Relaxed structures from a DFT study of a Si dangling bond (backed by three Si, a centre of the Pb family) near the interface of SiO2 on Si(001) (model 2)

They can include metastable forms and reference structures, such as a clean host or a free molecule. Learned potentials proposed many of the starting structures, and made any amorphous part.

A reaction's end (H7O84Si167, net moment 1 μB), relaxed in r2SCAN:
258
Lattice="12.1738 0 0 0 12.1738 0 0.0833 -0.0539 29.9199" pbc="T T T"
H 12.126 8.182 0.053
Si 9.074 6.955 0.212
Si 7.035 10.753 0.527
Si 4.109 5.252 0.668
O 7.856 7.94 0.659
Si 0.941 0.413 0.814
O 8.607 5.582 0.933
H 3.533 1.236 1.115
Si 10.067 3.014 1.091
O 3.863 6.803 1.057
Si 11.17 7.76 1.092
O 2.05 11.427 1.14
Si 4.918 1.764 1.218
Si 0.03 4.103 1.216
Si 10.916 11.648 1.255
Si 7.319 8.85 1.935
O 2.989 9.103 1.884
Si 6.153 0.055 2.207
Si 8.739 4.594 2.234
Si 1.139 2.339 2.294
Si 4.742 3.762 2.369
Si 3.543 7.654 2.414
Si 9.927 1.154 2.479
Si 12.06 6.072 2.463
Si 10.999 9.66 2.463
Si 2.518 10.568 2.453
Si 6.743 4.275 3.535
Si 5.593 8.004 3.503
Si 7.934 0.663 3.632
Si 9.036 9.192 3.617
Si 4.359 11.499 3.612
Si 2.962 3.007 3.679
Si 1.8 6.679 3.705
Si 10.279 5.461 3.821
Si 0.641 10.226 3.827
Si 11.653 1.815 3.872
Si 6.134 6.129 4.896
Si 3.683 1.165 4.974
Si 7.313 2.478 4.989
Si 9.643 7.353 5.043
Si 4.943 9.716 5.015
Si 8.496 10.995 5.016
Si 2.397 4.84 5.051
Si 0.054 12.109 5.128
Si 10.977 3.657 5.157
Si 1.226 8.433 5.168
Si 4.296 5.48 6.308
Si 1.9 0.563 6.417
Si 5.492 1.829 6.35
Si 9.117 3.034 6.425
Si 7.861 6.705 6.404
Si 11.505 7.889 6.433
Si 3.107 9.094 6.404
Si 6.709 10.36 6.404
Si 10.34 11.54 6.402
Si 0.623 4.271 6.486
Si 6.101 0.011 7.74
Si 4.888 3.659 7.716
Si 3.684 7.271 7.747
Si 9.744 1.193 7.761
Si 1.257 2.398 7.77
Si 8.507 4.873 7.765
Si 12.147 6.089 7.817
Si 7.284 8.532 7.769
Si 10.942 9.729 7.781
Si 2.488 10.92 7.775
Si 7.927 0.583 9.113
Si 11.591 1.775 9.117
Si 3.073 3.036 9.116
Si 6.694 4.248 9.125
Si 1.837 6.712 9.123
Si 5.47 7.917 9.133
Si 9.114 9.12 9.127
Si 0.626 10.331 9.116
Si 4.297 11.57 9.122
Si 10.326 5.46 9.156
Si 3.672 1.203 10.494
Si 7.294 2.388 10.467
Si 10.952 3.594 10.463
Si 2.446 4.87 10.459
Si 6.107 6.098 10.475
Si 9.735 7.317 10.491
Si 1.231 8.534 10.509
Si 4.874 9.756 10.494
Si 8.532 10.946 10.495
Si 12.2 12.132 10.513
Si 9.125 2.957 11.813
Si 0.607 4.24 11.793
Si 4.28 5.48 11.814
Si 6.699 10.369 11.846
Si 1.865 0.562 11.877
Si 5.489 1.789 11.869
Si 7.919 6.73 11.851
Si 11.552 7.938 11.859
Si 3.049 9.183 11.871
Si 10.369 11.502 11.876
Si 1.252 2.43 13.15
Si 8.512 4.823 13.087
Si 12.13 6.063 13.128
Si 3.696 7.329 13.141
Si 9.713 1.134 13.216
Si 4.908 3.655 13.174
Si 7.358 8.6 13.218
Si 10.99 9.723 13.331
Si 6.035 12.126 13.27
Si 2.436 10.943 13.354
Si 1.811 6.72 14.376
Si 11.6 1.788 14.465
Si 3.088 3.024 14.506
Si 6.751 4.266 14.516
Si 10.279 5.423 14.465
Si 5.527 7.953 14.509
Si 7.87 0.518 14.604
Si 9.139 9.168 14.705
Si 0.611 10.344 14.778
Si 4.271 11.491 14.76
Si 2.548 4.963 15.694
Si 7.399 2.451 15.85
Si 10.976 3.6 15.785
Si 6.367 6.194 15.807
Si 9.408 7.114 15.864
Si 12.149 0.138 16.047
Si 3.672 1.268 15.981
Si 1.18 8.335 15.963
Si 4.871 9.556 16.12
Si 8.489 10.985 16.164
O 7.878 6.648 16.433
Si 0.608 4.497 16.959
Si 4.244 6.004 17.017
Si 11.49 7.305 17.116
Si 5.572 1.988 17.203
Si 9.348 2.61 17.187
Si 10.089 0.282 17.268
Si 1.768 1.011 17.317
Si 3.237 8.184 17.282
O 12.12 5.872 17.595
Si 6.756 9.945 17.552
O 5.31 3.306 18.12
O 6.066 0.832 18.223
H 1.315 10.574 18.233
H 1.034 9.897 18.362
Si 1.452 3.033 18.53
O 11.337 8.119 18.51
O 9.133 3.383 18.646
Si 4.273 4.401 18.712
O 3.061 8.44 18.899
Si 6.006 11.602 19.009
O 2.882 3.628 19.059
O 9.871 10.171 19.194
O 8.85 7.832 19.429
Si 7.297 8.387 19.36
Si 10.428 11.673 19.439
O 6.261 7.127 19.514
Si 10.246 8.654 19.552
O 4.49 11.397 19.564
O 0.461 2.932 19.807
O 11.986 11.726 19.91
O 4.875 4.948 20.11
Si 8.893 3.207 20.243
O 6.994 11.706 20.294
O 7.855 1.995 20.482
Si 2.962 8.316 20.509
H 7.092 9.209 20.575
O 2.29 0.033 20.73
O 9.572 0.06 20.698
Si 5.391 6.37 20.675
O 1.457 7.904 20.942
Si 3.624 11.293 20.922
Si 8.048 0.491 21.045
O 10.296 2.849 20.96
O 8.26 4.506 20.983
O 10.998 8.68 20.972
O 4.094 7.277 21.05
Si 11.881 2.752 21.216
O 3.241 9.751 21.178
Si 0.734 12.122 21.187
Si 12.212 7.916 21.723
O 0.179 1.327 21.813
O 11.711 6.385 21.809
O 6.328 6 21.95
O 4.51 11.768 22.181
O 0.097 3.863 22.3
Si 7.36 4.794 22.315
O 0.688 10.987 22.311
H 7.849 0.408 22.494
O 6.61 3.419 22.758
Si 12.011 5.301 22.956
O 0.137 8.635 23.182
O 8.268 5.235 23.587
Si 0.067 10.21 23.567
Si 4.594 0.017 23.733
O 4.979 1.579 23.744
O 1.169 5.791 23.707
O 10.728 10.752 23.785
O 10.831 5.321 24.042
Si 6.127 2.642 24.098
O 3.149 11.923 24.413
Si 9.44 4.795 24.622
O 5.716 11.377 24.55
O 9.561 3.179 24.721
O 8.215 10.651 24.75
O 7.342 1.849 24.837
O 6.343 8.875 24.939
O 0.975 10.493 24.885
O 3.254 5.225 25.007
O 5.633 6.348 24.96
Si 9.736 11.1 25.016
O 5.5 3.74 25.092
O 9.68 0.542 25.228
Si 1.669 5.408 25.181
Si 6.731 10.397 25.314
Si 8.849 1.919 25.439
Si 4.758 5.099 25.501
Si 2.402 10.985 25.489
O 0.992 3.981 25.598
Si 6.066 7.604 25.879
O 3.333 9.717 25.871
O 9.21 5.454 26.085
O 1.294 6.624 26.188
O 10.308 10.18 26.215
O 2.93 2.463 26.553
O 7.395 7.256 26.73
O 0.468 1.56 26.808
Si 1.393 2.916 26.76
O 4.87 7.914 26.922
O 6.66 10.566 26.944
O 2.168 11.76 26.886
O 8.788 2.241 27.019
O 4.735 5.166 27.118
H 3.639 2.656 27.177
Si 8.287 6.029 27.282
Si 3.744 9.004 27.275
O 12.028 8.507 27.486
Si 1.103 7.436 27.579
Si 11.136 9.878 27.56
Si 0.914 0.235 27.665
O 7.311 4.821 27.767
O 12.014 11.215 27.836
O 2.436 8.305 27.917
O 5.436 2.925 28.082
O 1.15 3.699 28.138
Si 5.775 4.517 28.156
O 5.507 0.305 28.259
O 4.428 10.06 28.31
Si 5.84 10.878 28.337
O 9.293 0.157 28.49
Si 8.886 1.726 28.532
O 9.166 6.593 28.526
O 0.932 6.286 28.725
O 10.015 9.791 28.753
Si 5.87 1.681 29.04
O 1.278 0.746 29.163
O 7.465 1.824 29.291
Si 1.317 4.793 29.293
O 9.885 2.652 29.4
O 5.496 5.134 29.614
Si 9.402 11.097 29.577
O 2.888 4.722 29.749

A reaction's end (H7O84Si167, net moment 1 μB), relaxed in r2SCAN:
258
Lattice="12.1738 0 0 0 12.1738 0 0.0833 -0.0539 29.9199" pbc="T T T"
H 12.123 8.178 0.051
Si 9.07 6.947 0.208
Si 7.028 10.744 0.537
Si 4.11 5.244 0.666
O 7.852 7.931 0.662
Si 0.938 0.403 0.814
O 8.607 5.572 0.926
H 3.53 1.227 1.115
Si 10.065 3.004 1.087
O 3.868 6.795 1.055
Si 11.168 7.751 1.088
O 2.048 11.417 1.139
Si 4.915 1.756 1.216
Si 0.029 4.091 1.213
Si 10.912 11.638 1.254
Si 7.319 8.839 1.939
O 2.991 9.095 1.882
Si 6.15 0.049 2.209
Si 8.739 4.585 2.228
Si 1.138 2.329 2.293
Si 4.74 3.753 2.367
Si 3.545 7.645 2.412
Si 9.925 1.145 2.477
Si 12.061 6.062 2.457
Si 10.998 9.65 2.461
Si 2.517 10.559 2.451
Si 6.744 4.265 3.53
Si 5.593 7.994 3.504
Si 7.934 0.654 3.631
Si 9.037 9.181 3.617
Si 4.357 11.489 3.613
Si 2.962 2.997 3.677
Si 1.802 6.668 3.7
Si 10.281 5.45 3.815
Si 0.641 10.214 3.825
Si 11.652 1.805 3.87
Si 6.137 6.119 4.892
Si 3.683 1.156 4.973
Si 7.314 2.47 4.985
Si 2.399 4.83 5.048
Si 9.646 7.341 5.038
Si 4.943 9.705 5.015
Si 8.497 10.986 5.013
Si 0.055 12.098 5.125
Si 10.978 3.647 5.153
Si 1.228 8.421 5.165
Si 5.494 1.822 6.347
Si 4.3 5.47 6.305
Si 1.901 0.553 6.415
Si 9.119 3.023 6.42
Si 7.867 6.692 6.398
Si 11.508 7.876 6.429
Si 3.109 9.08 6.404
Si 6.711 10.351 6.401
Si 10.342 11.53 6.398
Si 0.624 4.259 6.481
Si 6.103 0.004 7.735
Si 4.894 3.652 7.715
Si 3.687 7.256 7.747
Si 9.746 1.183 7.756
Si 1.258 2.389 7.767
Si 8.51 4.86 7.76
Si 12.148 6.076 7.813
Si 7.292 8.52 7.759
Si 10.945 9.718 7.776
Si 2.491 10.909 7.772
Si 7.93 0.574 9.107
Si 11.592 1.765 9.113
Si 3.077 3.03 9.109
Si 6.703 4.237 9.127
Si 1.836 6.694 9.122
Si 5.481 7.902 9.122
Si 9.118 9.108 9.12
Si 0.629 10.319 9.11
Si 4.301 11.561 9.118
Si 10.327 5.444 9.152
Si 3.679 1.2 10.484
Si 7.306 2.376 10.47
Si 10.953 3.581 10.465
Si 2.442 4.851 10.465
Si 6.113 6.089 10.474
Si 9.735 7.301 10.482
Si 1.235 8.52 10.499
Si 4.893 9.742 10.478
Si 8.536 10.936 10.485
Si 0.03 12.122 10.505
Si 9.136 2.943 11.825
Si 0.602 4.213 11.806
Si 4.282 5.473 11.806
Si 11.554 7.917 11.843
Si 3.069 9.164 11.842
Si 6.709 10.36 11.841
Si 1.872 0.558 11.861
Si 5.495 1.782 11.862
Si 7.925 6.723 11.854
Si 10.372 11.49 11.864
Si 8.513 4.813 13.093
Si 12.135 6.05 13.126
Si 3.703 7.322 13.134
Si 9.725 1.108 13.229
Si 1.238 2.393 13.175
Si 4.904 3.649 13.161
Si 7.371 8.599 13.224
Si 10.99 9.704 13.304
Si 2.471 10.932 13.3
Si 6.043 12.12 13.262
Si 1.817 6.719 14.37
Si 11.592 1.724 14.516
Si 3.089 3.027 14.493
Si 6.735 4.272 14.511
Si 10.288 5.408 14.464
Si 5.53 7.958 14.506
Si 7.871 0.517 14.603
Si 9.155 9.17 14.716
Si 0.649 10.321 14.68
Si 4.275 11.495 14.742
Si 2.553 4.966 15.688
Si 7.388 2.459 15.837
Si 10.978 3.577 15.797
Si 6.361 6.202 15.809
Si 9.416 7.103 15.868
Si 1.173 8.346 15.938
Si 3.671 1.279 15.952
Si 4.865 9.566 16.109
Si 8.488 11.001 16.176
Si 12.17 12.115 16.229
O 7.88 6.644 16.428
Si 0.62 4.48 16.955
Si 4.23 6.031 17.023
Si 11.504 7.295 17.116
Si 5.563 1.987 17.188
Si 9.306 2.666 17.196
H 12.051 10.905 17.191
Si 10.012 0.367 17.305
Si 3.213 8.221 17.275
Si 1.839 0.914 17.38
Si 6.746 9.959 17.546
O 12.143 5.862 17.59
O 5.308 3.326 18.077
O 6.029 0.847 18.239
H 2.294 12.017 18.3
Si 1.475 3.006 18.52
O 11.356 8.101 18.513
O 9.094 3.454 18.645
Si 4.276 4.408 18.699
O 2.998 8.529 18.881
Si 6.017 11.613 19.019
O 2.893 3.63 19.055
O 9.921 10.191 19.161
O 8.857 7.866 19.407
Si 7.3 8.401 19.35
Si 10.464 11.692 19.436
O 6.28 7.127 19.501
Si 10.264 8.669 19.535
O 4.523 11.387 19.62
O 0.489 2.916 19.804
O 12.042 11.727 19.873
O 4.901 4.941 20.093
Si 8.894 3.235 20.242
O 7.052 11.711 20.267
O 7.894 1.993 20.478
Si 2.942 8.334 20.491
H 7.087 9.214 20.569
O 9.626 0.052 20.722
Si 5.393 6.373 20.651
O 2.324 0.045 20.817
O 10.313 2.883 20.929
O 1.449 7.904 20.939
Si 8.095 0.489 21.041
O 8.25 4.515 21.002
O 4.082 7.277 20.98
O 10.99 8.683 20.969
Si 3.649 11.283 20.972
Si 11.892 2.753 21.204
O 3.236 9.745 21.203
Si 0.746 12.119 21.19
Si 12.203 7.914 21.717
O 0.161 1.319 21.804
O 11.708 6.38 21.797
O 6.31 6.012 21.947
O 4.556 11.725 22.226
O 0.111 3.859 22.294
Si 7.335 4.801 22.322
O 0.653 10.973 22.298
H 7.873 0.405 22.487
O 6.581 3.424 22.752
Si 12.003 5.297 22.946
O 0.123 8.624 23.181
O 8.236 5.232 23.604
Si 12.223 10.2 23.563
O 1.15 5.792 23.713
Si 4.597 0.013 23.768
O 4.964 1.579 23.755
O 10.711 10.739 23.788
O 10.809 5.313 24.016
Si 6.113 2.645 24.097
O 3.139 11.915 24.419
Si 9.426 4.792 24.619
O 5.708 11.4 24.624
O 9.553 3.177 24.721
O 7.333 1.854 24.828
O 8.205 10.642 24.764
O 6.321 8.879 24.948
O 0.963 10.488 24.877
O 3.236 5.213 25.01
O 5.606 6.353 24.958
Si 9.726 11.094 25.021
O 5.492 3.743 25.095
O 9.668 0.537 25.224
Si 1.651 5.402 25.183
Si 6.726 10.392 25.344
Si 8.839 1.916 25.435
Si 4.742 5.097 25.503
Si 2.387 10.975 25.49
O 0.972 3.975 25.598
Si 6.049 7.602 25.881
O 3.316 9.707 25.876
O 9.211 5.453 26.083
O 1.283 6.617 26.194
O 10.302 10.179 26.222
O 2.917 2.455 26.539
O 7.384 7.247 26.721
O 0.454 1.553 26.813
Si 1.381 2.908 26.756
O 4.86 7.909 26.933
O 2.153 11.751 26.886
O 8.776 2.231 27.017
O 6.673 10.536 26.976
O 4.725 5.161 27.12
H 3.626 2.64 27.165
Si 8.28 6.024 27.276
Si 3.732 8.999 27.282
O 12.018 8.5 27.49
Si 1.093 7.43 27.584
Si 11.127 9.871 27.566
Si 0.903 0.229 27.668
O 7.304 4.813 27.757
O 12.004 11.208 27.847
O 2.426 8.298 27.926
O 5.432 2.915 28.076
O 1.152 3.692 28.135
Si 5.77 4.508 28.151
O 5.509 0.293 28.26
O 4.416 10.057 28.314
Si 5.834 10.866 28.353
O 9.282 0.148 28.491
Si 8.879 1.718 28.53
O 9.154 6.59 28.521
O 0.924 6.277 28.73
O 10.004 9.781 28.758
Si 5.867 1.673 29.038
O 1.274 0.741 29.164
O 7.46 1.822 29.292
Si 1.315 4.784 29.292
O 9.884 2.642 29.396
O 5.496 5.121 29.612
Si 9.393 11.089 29.579
O 2.885 4.717 29.749

A reaction's end (H7O84Si167, net moment 1 μB), relaxed in HSE06:
258
Lattice="12.1738 0 0 0 12.1738 0 0.0833 -0.0539 29.9199" pbc="T T T"
H 12.093 8.155 0.069
Si 9.045 6.938 0.235
Si 7.03 10.742 0.544
Si 4.101 5.249 0.685
O 7.832 7.92 0.692
Si 0.932 0.402 0.835
O 8.593 5.567 0.959
Si 10.051 3.006 1.113
O 3.883 6.796 1.089
Si 11.142 7.744 1.113
H 3.525 1.222 1.167
Si 4.913 1.75 1.245
Si 0.01 4.096 1.236
O 2.043 11.425 1.169
Si 10.911 11.635 1.283
O 2.983 9.096 1.906
Si 7.308 8.843 1.958
Si 6.153 0.043 2.224
Si 1.128 2.334 2.305
Si 8.732 4.584 2.26
Si 4.739 3.754 2.381
Si 3.54 7.65 2.435
Si 9.922 1.144 2.498
Si 12.043 6.063 2.483
Si 10.99 9.646 2.484
Si 2.513 10.559 2.472
Si 5.586 8.004 3.525
Si 7.93 0.655 3.648
Si 6.735 4.266 3.553
Si 9.027 9.186 3.633
Si 4.357 11.49 3.624
Si 2.955 3 3.684
Si 1.79 6.672 3.714
Si 10.27 5.454 3.841
Si 0.634 10.215 3.841
Si 11.648 1.81 3.884
Si 6.129 6.124 4.905
Si 3.678 1.159 4.978
Si 7.306 2.47 5.001
Si 4.938 9.713 5.031
Si 8.49 10.99 5.028
Si 2.389 4.832 5.054
Si 9.634 7.348 5.055
Si 0.047 12.101 5.134
Si 10.972 3.649 5.168
Si 1.22 8.423 5.179
Si 4.289 5.474 6.31
Si 1.895 0.557 6.418
Si 5.485 1.823 6.355
Si 9.111 3.026 6.431
Si 7.854 6.698 6.412
Si 11.497 7.882 6.439
Si 3.101 9.088 6.411
Si 6.704 10.356 6.414
Si 10.335 11.534 6.407
Si 0.618 4.265 6.491
Si 6.094 0.007 7.742
Si 4.881 3.654 7.715
Si 3.679 7.264 7.747
Si 9.739 1.186 7.763
Si 1.252 2.391 7.769
Si 8.501 4.867 7.766
Si 12.141 6.084 7.819
Si 7.278 8.526 7.772
Si 10.936 9.723 7.784
Si 2.481 10.915 7.775
Si 7.921 0.577 9.109
Si 11.587 1.769 9.113
Si 3.069 3.031 9.112
Si 6.688 4.242 9.121
Si 1.832 6.708 9.12
Si 5.463 7.911 9.131
Si 9.108 9.114 9.125
Si 0.62 10.326 9.113
Si 4.29 11.566 9.119
Si 10.32 5.454 9.154
Si 3.667 1.198 10.487
Si 7.287 2.382 10.459
Si 10.947 3.588 10.455
Si 2.442 4.866 10.451
Si 6.102 6.093 10.468
Si 9.729 7.312 10.486
Si 1.226 8.529 10.502
Si 4.867 9.751 10.486
Si 8.526 10.941 10.488
Si 12.195 12.127 10.506
Si 9.119 2.95 11.798
Si 0.602 4.236 11.779
Si 4.276 5.476 11.802
Si 7.913 6.725 11.842
Si 11.547 7.934 11.848
Si 6.692 10.366 11.832
Si 1.86 0.558 11.866
Si 5.485 1.783 11.859
Si 3.044 9.18 11.86
Si 10.364 11.497 11.864
Si 1.246 2.427 13.132
Si 8.507 4.814 13.07
Si 12.124 6.058 13.113
Si 3.692 7.326 13.125
Si 9.706 1.128 13.199
Si 4.905 3.651 13.158
Si 7.351 8.599 13.201
Si 10.986 9.72 13.316
Si 2.431 10.939 13.339
Si 6.028 12.12 13.258
Si 11.593 1.784 14.44
Si 10.275 5.411 14.444
Si 1.806 6.718 14.353
Si 3.084 3.02 14.482
Si 6.748 4.256 14.498
Si 5.522 7.953 14.491
Si 7.867 0.51 14.585
Si 9.132 9.167 14.682
Si 4.264 11.484 14.745
Si 0.609 10.34 14.758
Si 2.547 4.962 15.665
Si 7.396 2.438 15.83
Si 10.972 3.589 15.766
Si 6.367 6.192 15.776
Si 9.402 7.109 15.829
Si 1.175 8.33 15.939
Si 12.146 0.138 16.016
Si 3.666 1.268 15.955
Si 4.866 9.551 16.104
Si 8.484 10.98 16.143
O 7.876 6.646 16.399
Si 0.606 4.496 16.927
Si 4.243 6.009 16.977
Si 11.48 7.3 17.08
Si 10.091 0.274 17.235
Si 5.564 1.985 17.178
Si 9.343 2.598 17.165
Si 1.757 1.031 17.286
Si 3.228 8.178 17.258
O 12.106 5.867 17.548
Si 6.749 9.955 17.534
O 5.312 3.321 18.067
H 1.292 10.608 18.141
O 6.031 0.838 18.216
H 1.057 9.911 18.268
Si 1.457 3.055 18.508
O 11.325 8.098 18.479
O 9.12 3.36 18.626
Si 4.282 4.41 18.672
O 3.036 8.413 18.876
O 2.896 3.638 19.016
Si 6.001 11.609 18.999
O 9.911 10.169 19.161
Si 7.297 8.405 19.348
O 8.846 7.853 19.414
Si 10.451 11.672 19.406
O 6.265 7.146 19.507
Si 10.254 8.649 19.527
O 4.5 11.387 19.576
O 0.49 2.974 19.8
O 12.005 11.748 19.881
O 4.888 4.956 20.066
Si 8.902 3.2 20.226
O 7.007 11.711 20.266
O 7.874 1.988 20.491
Si 2.954 8.294 20.487
H 7.094 9.233 20.558
O 2.3 0.02 20.737
O 9.586 0.053 20.656
Si 5.397 6.368 20.652
O 10.317 2.855 20.919
O 1.458 7.877 20.937
O 11.006 8.662 20.944
Si 3.625 11.271 20.925
Si 8.069 0.478 21.025
O 8.269 4.492 20.976
O 4.095 7.265 21.025
O 3.228 9.731 21.149
Si 0.739 -0.039 21.17
Si 11.897 2.773 21.195
Si 12.213 7.912 21.715
O 0.2 1.35 21.782
O 11.702 6.39 21.831
O 6.332 5.984 21.924
O 4.5 11.718 22.198
O 0.083 3.872 22.3
Si 7.361 4.782 22.3
O 0.65 11.013 22.3
H 7.881 0.368 22.472
O 6.604 3.414 22.746
Si 11.995 5.301 22.971
O 0.136 8.653 23.159
O 8.261 5.217 23.579
Si 12.232 10.223 23.558
Si 4.6 -0.004 23.738
O 4.994 1.553 23.717
O 1.146 5.782 23.733
O 10.718 10.745 23.802
Si 6.116 2.638 24.082
O 10.812 5.314 24.052
O 3.163 11.923 24.436
Si 9.421 4.794 24.632
O 5.722 11.363 24.559
O 7.331 1.868 24.841
O 9.549 3.182 24.755
O 8.211 10.628 24.778
O 0.979 10.503 24.862
O 3.229 5.234 25.029
O 5.614 6.339 24.964
O 6.334 8.861 24.962
Si 9.727 11.095 25.03
O 5.456 3.73 25.057
O 9.654 0.537 25.225
Si 1.646 5.406 25.205
Si 6.724 10.382 25.334
Si 8.833 1.917 25.453
Si 4.737 5.088 25.497
Si 2.392 10.99 25.495
O 0.976 3.982 25.632
Si 6.041 7.589 25.891
O 3.308 9.72 25.895
O 9.177 5.464 26.088
O 1.265 6.621 26.208
O 10.308 10.191 26.235
O 2.905 2.455 26.571
O 0.446 1.566 26.85
Si 1.376 2.915 26.789
O 7.356 7.237 26.757
O 4.835 7.898 26.918
O 2.14 11.767 26.884
O 8.773 2.213 27.036
O 6.642 10.559 26.96
O 4.733 5.138 27.112
H 3.617 2.635 27.19
Si 8.259 6.017 27.299
Si 3.723 8.994 27.288
O 12.014 8.508 27.507
Si 1.083 7.434 27.596
Si 11.126 9.88 27.58
Si 0.899 0.233 27.686
O 7.294 4.799 27.779
O 2.418 8.297 27.93
O 12.006 11.211 27.861
O 5.414 2.905 28.102
O 1.153 3.7 28.166
Si 5.759 4.495 28.162
O 5.48 0.283 28.288
O 4.423 10.033 28.326
Si 5.827 10.862 28.355
O 9.29 0.156 28.53
O 9.129 6.578 28.549
Si 8.868 1.716 28.553
O 0.912 6.285 28.742
O 10.006 9.792 28.771
Si 5.848 1.661 29.058
O 1.27 0.728 29.185
O 7.441 1.801 29.299
Si 1.298 4.798 29.318
O 9.85 2.653 29.426
O 5.468 5.119 29.612
Si 9.397 11.091 29.604
O 2.858 4.739 29.797
